Relaxed surfaces of TlCuHfSe3 (Cmcm)

Miller indices refer to the conventional cell with roughly a = 3.8 Å, b = 14.3 Å, c = 10.1 Å. A slab's termination, or an adsorbate's site, needn't be the most stable one. Unless it was free, the lattice is the bulk crystal's, which may come from another functional.

A (010) slab (4 Cu, 4 Hf, 12 Se and 4 Tl atoms), relaxed in r2SCAN+rVV10:
24
Lattice="3.8234 0 0 0 10.0927 0 0 0 29.4823" pbc="T T F"
Tl 0 7.57 7.879
Se 1.912 5.481 9.305
Se 1.912 9.658 9.305
Se 0 2.523 10.16
Cu 1.912 7.57 10.499
Hf 0 0.061 11.159
Hf 0 4.986 11.159
Cu 1.912 2.523 11.664
Se 0 7.57 12.026
Se 1.912 0.499 12.981
Se 1.912 4.547 12.981
Tl 1.912 7.57 14.637
Tl 0 2.523 14.845
Se 0 5.546 16.501
Se 0 9.594 16.501
Se 1.912 2.523 17.456
Cu 0 7.57 17.819
Hf 1.912 5.107 18.323
Hf 1.912 10.032 18.323
Cu 0 2.523 18.983
Se 1.912 7.57 19.322
Se 0 0.435 20.178
Se 0 4.611 20.178
Tl 1.912 2.523 21.604

A (010) slab (6 Cu, 6 Hf, 18 Se and 6 Tl atoms), relaxed in r2SCAN+rVV10 with the first 14 atoms held:
36
Lattice="3.8234 0 0 0 10.0927 0 0 0 36.7018" pbc="T T F"
Tl 1.912 7.57 14.719
Tl 0 2.523 14.763
Se 0 5.53 16.518
Se 0 9.609 16.518
Se 1.912 2.523 17.412
Cu 0 7.57 17.785
Hf 1.912 0 18.351
Hf 1.912 5.046 18.351
Cu 0 2.523 18.917
Se 1.912 7.57 19.29
Se 0 0.484 20.184
Se 0 4.563 20.184
Tl 0 7.57 21.939
Tl 1.912 2.523 21.982
Tl 0 7.57 7.879
Se 1.912 5.493 9.311
Se 1.912 9.646 9.311
Se 0 2.523 10.168
Cu 1.912 7.57 10.529
Hf 0 0.051 11.162
Hf 0 4.995 11.162
Cu 1.912 2.523 11.669
Se 0 7.57 12.052
Se 1.912 0.494 12.984
Se 1.912 4.552 12.984
Se 1.912 5.541 23.718
Se 1.912 9.599 23.718
Se 0 2.523 24.65
Cu 1.912 7.57 25.033
Hf 0 5.098 25.54
Hf 0 10.042 25.54
Cu 1.912 2.523 26.172
Se 0 7.57 26.534
Se 1.912 0.447 27.391
Se 1.912 4.6 27.391
Tl 0 2.523 28.822
